Relaxed surfaces of Ni2As (P4/nmm)

Miller indices refer to the conventional cell with roughly a = 3.6 Å, c = 5.8 Å. A slab's termination, or an adsorbate's site, needn't be the most stable one. Unless it was free, the lattice is the bulk crystal's, which may come from another functional.

A (101) slab (20 As and 40 Ni atoms), relaxed in r2SCAN:
60
Lattice="6.8156 0 0 0 7.1516 0 0 0 28.682" pbc="T T F"
As 0.181 7.141 7.023
Ni 5.915 1.842 7.648
Ni 5.914 5.287 7.648
Ni 1.475 1.471 8.166
As 3.725 1.739 8.229
As 0.451 3.565 8.182
As 3.725 5.39 8.227
Ni 1.476 5.659 8.164
Ni 4.919 3.564 9.044
Ni 5.257 7.141 9.01
Ni 2.335 3.568 9.588
Ni 2.703 7.141 9.637
Ni 6.746 2.015 10.143
Ni 6.749 5.104 10.138
Ni 4.204 1.774 10.595
Ni 4.205 5.358 10.589
As 1.927 1.736 11.183
As 1.923 5.401 11.184
As 5.519 7.14 11.31
As 5.424 3.567 11.44
Ni 3.179 3.567 12.078
Ni 3.312 7.142 12.127
Ni 0.709 0.009 12.359
Ni 0.67 3.556 12.377
Ni 4.685 1.842 13.273
Ni 4.662 5.282 13.264
Ni 2.153 1.774 13.571
Ni 2.131 5.37 13.559
As 6.742 1.789 14.171
As 6.707 5.377 14.169
As 3.388 3.575 14.46
As 3.423 7.139 14.462
Ni 1.161 3.59 15.06
Ni 1.183 7.146 15.072
Ni 5.468 0.082 15.367
Ni 5.445 3.522 15.358
Ni 2.645 1.808 16.253
Ni 2.605 5.356 16.271
Ni 0.002 5.374 16.504
Ni 0.135 1.797 16.553
As 4.706 1.797 17.191
As 4.611 5.376 17.321
As 1.387 3.628 17.448
As 1.392 7.115 17.447
Ni 5.925 0.006 18.042
Ni 5.926 3.591 18.036
Ni 3.381 0.26 18.492
Ni 3.384 3.349 18.488
Ni 0.979 1.796 19.043
Ni 0.612 5.375 18.994
Ni 5.211 1.801 19.587
Ni 4.872 5.375 19.621
As 2.864 1.8 20.449
As 6.404 3.625 20.402
As 6.405 7.126 20.404
Ni 1.839 3.894 20.465
Ni 1.839 6.857 20.467
Ni 4.216 0.078 20.983
Ni 4.215 3.522 20.982
As 3.133 5.375 21.607

A (111) slab (10 As and 20 Ni atoms), relaxed in r2SCAN:
30
Lattice="5.0569 0 0 2.5285 6.3293 0 0 0 24.3165" pbc="T T F"
As 3.793 0.905 6.958
Ni 1.264 1.382 7.51
Ni 2.562 5.444 7.57
Ni 5.024 5.444 7.57
Ni 3.793 2.949 8.029
As 6.321 3.591 7.951
As 3.793 6.315 9.363
Ni 3.793 0.409 9.51
Ni 2.524 4.413 9.866
Ni 5.061 4.413 9.866
Ni 1.264 2.156 10.144
As 3.793 2.483 10.369
As 6.321 5.248 11.67
Ni 3.793 5.526 11.959
Ni 2.506 3.299 12.158
Ni 5.079 3.299 12.158
Ni 3.793 1.072 12.357
As 1.264 1.35 12.647
As 3.793 4.115 13.948
Ni 6.321 4.442 14.172
Ni 2.524 2.185 14.451
Ni 5.061 2.185 14.451
Ni 3.793 6.189 14.806
As 3.793 0.283 14.954
Ni 3.793 3.649 16.287
As 1.264 3.007 16.366
Ni 2.562 1.154 16.747
Ni 5.024 1.154 16.747
Ni 6.321 5.216 16.807
As 3.793 5.693 17.358
